Relaxed structures from a DFT study of ZnEt2 adsorbed on TiN(111), with a full layer of O in the places of the next N, and H on one O in three

They can include metastable forms and reference structures, such as a clean host or a free molecule. Learned potentials proposed many of the starting structures, and made any amorphous part.

A slab (C4H17N63O42Ti84Zn), relaxed in rev-vdW-DF2 with the first 84 atoms held:
211
Lattice="13.7076 0 0 -6.8538 11.8711 0 0 0 34.0476" pbc="T T F"
O 4.569 0 5.007
O 1.631 0.566 5.007
O 12.402 1.131 5.007
O 9.465 1.696 5.007
O 6.527 2.261 5.007
O 3.59 2.826 5.007
O 0.653 3.392 5.007
O -2.284 3.956 5.007
O 8.486 4.522 5.007
O 5.549 5.087 5.007
O 2.611 5.653 5.007
O -0.327 6.219 5.007
O -3.264 6.784 5.007
O 7.506 7.348 5.007
O 4.569 7.914 5.007
O 1.632 8.479 5.007
O -1.306 9.045 5.007
O -4.243 9.61 5.007
O 6.527 10.175 5.007
O 3.59 10.741 5.007
O 0.653 11.306 5.007
Ti 9.139 0 5.958
Ti 6.201 0.566 5.958
Ti 3.264 1.131 5.958
Ti 0.327 1.696 5.958
Ti 11.097 2.261 5.958
Ti 8.159 2.826 5.958
Ti 5.222 3.392 5.958
Ti 2.284 3.956 5.958
Ti -0.653 4.522 5.958
Ti 10.117 5.087 5.958
Ti 7.18 5.653 5.958
Ti 4.243 6.219 5.958
Ti 1.306 6.784 5.958
Ti -1.632 7.348 5.958
Ti -4.569 7.914 5.958
Ti 6.201 8.479 5.958
Ti 3.264 9.045 5.958
Ti 0.327 9.61 5.958
Ti -2.611 10.175 5.958
Ti -5.549 10.741 5.958
Ti 5.222 11.306 5.958
N 0 0 7.18
N 10.77 0.566 7.18
N 7.833 1.131 7.18
N 4.896 1.696 7.18
N 1.959 2.261 7.18
N -0.979 2.826 7.18
N 9.791 3.392 7.18
N 6.854 3.956 7.18
N 3.917 4.522 7.18
N 0.979 5.087 7.18
N -1.959 5.653 7.18
N 8.812 6.219 7.18
N 5.875 6.784 7.18
N 2.937 7.348 7.18
N 0 7.914 7.18
N -2.937 8.479 7.18
N 7.833 9.045 7.18
N 4.896 9.61 7.18
N 1.959 10.175 7.18
N -0.979 10.741 7.18
N -3.917 11.306 7.18
Ti 4.569 0 8.401
Ti 1.631 0.566 8.401
Ti 12.402 1.131 8.401
Ti 9.465 1.696 8.401
Ti 6.527 2.261 8.401
Ti 3.59 2.826 8.401
Ti 0.653 3.392 8.401
Ti -2.284 3.956 8.401
Ti 8.486 4.522 8.401
Ti 5.549 5.087 8.401
Ti 2.611 5.653 8.401
Ti -0.327 6.219 8.401
Ti -3.264 6.784 8.401
Ti 7.506 7.348 8.401
Ti 4.569 7.914 8.401
Ti 1.632 8.479 8.401
Ti -1.306 9.045 8.401
Ti -4.243 9.61 8.401
Ti 6.527 10.175 8.401
Ti 3.59 10.741 8.401
Ti 0.653 11.306 8.401
N 9.137 0.002 9.626
N 6.208 0.566 9.626
N 3.266 1.126 9.626
N 0.326 1.697 9.626
N 11.104 2.261 9.626
N 8.161 2.822 9.626
N 5.22 3.393 9.626
N 2.291 3.957 9.627
N -0.65 4.518 9.625
N 10.117 5.089 9.626
N 7.187 5.652 9.626
N 4.245 6.214 9.626
N 1.305 6.785 9.626
N -1.626 7.349 9.626
N -4.567 7.91 9.625
N 6.2 8.481 9.626
N 3.271 9.045 9.626
N 0.328 9.606 9.625
N -2.612 10.178 9.625
N -5.541 10.741 9.627
N 5.224 11.302 9.625
Ti 10.775 0.565 10.847
Ti 4.901 1.693 10.848
Ti 1.963 2.26 10.849
Ti 9.797 3.388 10.847
Ti 6.857 3.955 10.849
Ti 0.985 5.085 10.848
Ti -1.953 5.651 10.847
Ti 5.881 6.781 10.85
Ti 2.942 7.347 10.849
Ti -2.933 8.479 10.849
Ti 7.838 9.044 10.849
Ti 1.963 10.172 10.847
Ti -0.975 10.739 10.848
Ti -6.847 11.867 10.849
Ti 7.838 1.129 10.866
Ti -0.973 2.825 10.866
Ti 3.921 4.522 10.868
Ti 8.817 6.218 10.866
Ti 0.005 7.912 10.866
Ti 4.902 9.608 10.868
Ti -3.912 11.304 10.869
N 1.645 0.555 12.083
N 12.409 1.141 12.081
N 9.457 1.69 12.081
N 6.541 2.251 12.082
N 3.596 2.837 12.083
N 0.645 3.385 12.083
N -2.271 3.946 12.081
N 8.492 4.532 12.081
N 5.54 5.082 12.083
N 2.625 5.643 12.084
N -0.32 6.228 12.083
N -3.269 6.776 12.078
N 7.519 7.339 12.08
N 4.574 7.923 12.082
N 1.624 8.473 12.082
N -1.292 9.035 12.081
N -4.237 9.621 12.083
N 6.522 10.169 12.08
N 3.602 10.73 12.079
N 0.659 11.316 12.082
N -2.292 11.865 12.082
Ti 6.127 0.537 13.269
Ti 3.283 1.208 13.266
Ti 0.391 1.639 13.267
Ti 11.024 2.232 13.267
Ti 8.179 2.903 13.267
Ti 5.287 3.338 13.265
Ti 2.209 3.929 13.27
Ti -0.634 4.599 13.267
Ti 10.182 5.033 13.264
Ti 7.107 5.625 13.269
Ti 4.266 6.296 13.271
Ti 1.371 6.73 13.266
Ti -1.708 7.32 13.268
Ti -4.552 7.986 13.257
Ti 6.26 8.428 13.26
Ti 3.19 9.017 13.273
Ti 0.345 9.686 13.267
Ti -2.546 10.121 13.265
Ti -5.621 10.71 13.27
Ti 5.239 11.38 13.261
Ti 2.35 11.818 13.264
O 10.778 0.561 14.292
O 4.903 1.693 14.295
O 1.965 2.256 14.295
O 9.799 3.389 14.292
O 6.861 3.954 14.295
O 0.986 5.085 14.295
O -1.954 5.651 14.294
O 5.888 6.783 14.302
O 2.944 7.345 14.295
O -2.93 8.477 14.291
O 7.839 9.034 14.329
O 1.964 10.174 14.293
O -0.973 10.737 14.295
O -6.848 11.866 14.295
O 7.839 1.127 14.406
O -0.974 2.822 14.406
O 3.922 4.519 14.407
O 8.818 6.213 14.381
O 0.004 7.91 14.406
O 4.895 9.609 14.382
O -3.91 11.303 14.409
H 7.844 1.125 15.379
H -0.978 2.82 15.379
H 3.924 4.516 15.38
H 8.841 6.24 15.357
H 0.003 7.907 15.379
H 4.94 9.652 15.361
H -3.89 11.321 15.382
H 6.23 10.649 16.439
H -3.788 7.456 16.453
H 8.19 5.474 16.936
Zn 7.696 8.647 16.96
H 5.254 9.273 17.062
C 6.18 9.866 17.214
C 9.203 7.433 17.292
C 8.819 5.991 17.683
H 9.706 5.355 17.846
H -3.951 7.887 18.133
H 8.232 5.976 18.614
C 6.115 10.521 18.603
H 5.238 11.182 18.709
H 7.007 11.137 18.798
H 6.058 9.774 19.41

A slab (C4H17N63O42Ti84Zn), relaxed in vdW-DF2 with the first 84 atoms held:
211
Lattice="14.0279 0 0 -7.014 12.1485 0 0 0 34.8432" pbc="T T F"
O 4.676 0 5.124
O 1.669 0.579 5.124
O 12.692 1.157 5.124
O 9.686 1.736 5.124
O 6.68 2.314 5.124
O 3.674 2.892 5.124
O 0.668 3.471 5.124
O -2.338 4.049 5.124
O 8.684 4.628 5.124
O 5.678 5.206 5.124
O 2.672 5.785 5.124
O -0.334 6.364 5.124
O -3.34 6.942 5.124
O 7.682 7.52 5.124
O 4.676 8.099 5.124
O 1.67 8.677 5.124
O -1.336 9.256 5.124
O -4.342 9.835 5.124
O 6.68 10.413 5.124
O 3.674 10.992 5.124
O 0.668 11.57 5.124
Ti 9.352 0 6.098
Ti 6.346 0.579 6.098
Ti 3.34 1.157 6.098
Ti 0.334 1.736 6.098
Ti 11.356 2.314 6.098
Ti 8.35 2.892 6.098
Ti 5.344 3.471 6.098
Ti 2.338 4.049 6.098
Ti -0.668 4.628 6.098
Ti 10.354 5.206 6.098
Ti 7.348 5.785 6.098
Ti 4.342 6.364 6.098
Ti 1.336 6.942 6.098
Ti -1.67 7.52 6.098
Ti -4.676 8.099 6.098
Ti 6.346 8.677 6.098
Ti 3.34 9.256 6.098
Ti 0.334 9.835 6.098
Ti -2.672 10.413 6.098
Ti -5.678 10.992 6.098
Ti 5.344 11.57 6.098
N 0 0 7.348
N 11.022 0.579 7.348
N 8.016 1.157 7.348
N 5.01 1.736 7.348
N 2.005 2.314 7.348
N -1.002 2.892 7.348
N 10.02 3.471 7.348
N 7.014 4.049 7.348
N 4.008 4.628 7.348
N 1.002 5.206 7.348
N -2.004 5.785 7.348
N 9.018 6.364 7.348
N 6.013 6.942 7.348
N 3.006 7.52 7.348
N 0 8.099 7.348
N -3.006 8.677 7.348
N 8.016 9.256 7.348
N 5.01 9.835 7.348
N 2.005 10.413 7.348
N -1.002 10.992 7.348
N -4.008 11.57 7.348
Ti 4.676 0 8.597
Ti 1.669 0.579 8.597
Ti 12.692 1.157 8.597
Ti 9.686 1.736 8.597
Ti 6.68 2.314 8.597
Ti 3.674 2.892 8.597
Ti 0.668 3.471 8.597
Ti -2.338 4.049 8.597
Ti 8.684 4.628 8.597
Ti 5.678 5.206 8.597
Ti 2.672 5.785 8.597
Ti -0.334 6.364 8.597
Ti -3.34 6.942 8.597
Ti 7.682 7.52 8.597
Ti 4.676 8.099 8.597
Ti 1.67 8.677 8.597
Ti -1.336 9.256 8.597
Ti -4.342 9.835 8.597
Ti 6.68 10.413 8.597
Ti 3.674 10.992 8.597
Ti 0.668 11.57 8.597
N 11.364 2.314 9.85
N 8.352 2.888 9.85
N -0.666 4.623 9.85
N 10.352 5.208 9.85
N 7.355 5.785 9.85
N -4.674 8.094 9.85
N 0.336 9.829 9.85
N -2.673 10.416 9.85
N 5.346 11.565 9.85
N 9.35 0.002 9.85
N 6.353 0.579 9.85
N 3.342 1.152 9.85
N 0.333 1.737 9.85
N 5.342 3.473 9.85
N 2.345 4.05 9.851
N 4.344 6.359 9.85
N 1.335 6.944 9.851
N -1.663 7.522 9.85
N 6.345 8.68 9.85
N 3.347 9.256 9.85
N -5.671 10.992 9.851
Ti 11.027 0.578 11.093
Ti 8.021 1.156 11.128
Ti 5.015 1.733 11.094
Ti 2.009 2.313 11.095
Ti -0.996 2.892 11.128
Ti 10.026 3.467 11.093
Ti 7.018 4.048 11.094
Ti 4.013 4.628 11.129
Ti 1.008 5.204 11.094
Ti -1.998 5.783 11.093
Ti 9.023 6.363 11.128
Ti 6.019 6.94 11.096
Ti 3.01 7.519 11.095
Ti 0.005 8.098 11.127
Ti -3.001 8.676 11.095
Ti 8.021 9.255 11.095
Ti 5.016 9.833 11.129
Ti 2.009 10.41 11.094
Ti -0.998 10.991 11.094
Ti -4.004 11.569 11.129
Ti -7.007 12.145 11.095
N 1.681 0.57 12.365
N 12.698 1.166 12.364
N 9.68 1.73 12.364
N 6.691 2.305 12.365
N 3.68 2.901 12.365
N 0.662 3.466 12.365
N -2.325 4.04 12.363
N 8.689 4.635 12.362
N 5.672 5.202 12.366
N 2.684 5.776 12.366
N -0.328 6.372 12.365
N -3.344 6.936 12.361
N 7.693 7.512 12.364
N 4.68 8.107 12.365
N 1.664 8.672 12.365
N -1.325 9.247 12.364
N -4.337 9.843 12.366
N 6.676 10.408 12.364
N 3.684 10.983 12.362
N 0.673 11.578 12.365
N -2.344 12.143 12.364
Ti 6.259 0.547 13.583
Ti 3.361 1.248 13.579
Ti 0.408 1.671 13.579
Ti 11.27 2.281 13.582
Ti 8.371 2.983 13.581
Ti 5.419 3.409 13.579
Ti 2.25 4.017 13.583
Ti -0.647 4.718 13.581
Ti 10.428 5.144 13.575
Ti 7.262 5.754 13.583
Ti 4.365 6.455 13.583
Ti 1.41 6.88 13.579
Ti -1.759 7.488 13.583
Ti -4.658 8.185 13.574
Ti 6.416 8.618 13.576
Ti 3.253 9.225 13.586
Ti 0.354 9.924 13.58
Ti -2.598 10.35 13.578
Ti -5.764 10.957 13.582
Ti 5.363 11.658 13.576
Ti 2.413 12.087 13.578
O 11.029 0.575 14.603
O 5.016 1.733 14.605
O 2.01 2.31 14.606
O 10.027 3.469 14.603
O 7.021 4.047 14.606
O 1.008 5.204 14.605
O -2 5.782 14.604
O 6.023 6.941 14.611
O 3.012 7.518 14.606
O -2.999 8.676 14.603
O 8.022 9.25 14.628
O 2.01 10.411 14.604
O -0.997 10.989 14.605
O -7.008 12.145 14.605
O 8.022 1.154 14.721
O -0.997 2.889 14.721
O 4.013 4.625 14.722
O 9.025 6.355 14.702
O 0.003 8.096 14.721
O 5.008 9.834 14.704
O -4.002 11.568 14.724
H 8.026 1.152 15.691
H -0.999 2.886 15.691
H 4.015 4.622 15.692
H 9.041 6.336 15.673
H 0.003 8.093 15.691
H 5.028 9.868 15.677
H -3.985 11.581 15.694
H -3.929 7.818 16.893
H 6.445 10.944 16.878
H 8.415 5.844 17.416
H 5.461 9.603 17.504
Zn 7.926 8.991 17.586
C 6.355 10.218 17.69
C 9.484 7.761 17.796
C 9.113 6.291 18.135
H 9.997 5.645 18.171
H -3.923 8.166 18.602
C 6.187 10.956 19.042
H 5.303 11.602 19.043
H 8.618 6.221 19.107
H 7.052 11.59 19.256
H 6.082 10.258 19.876
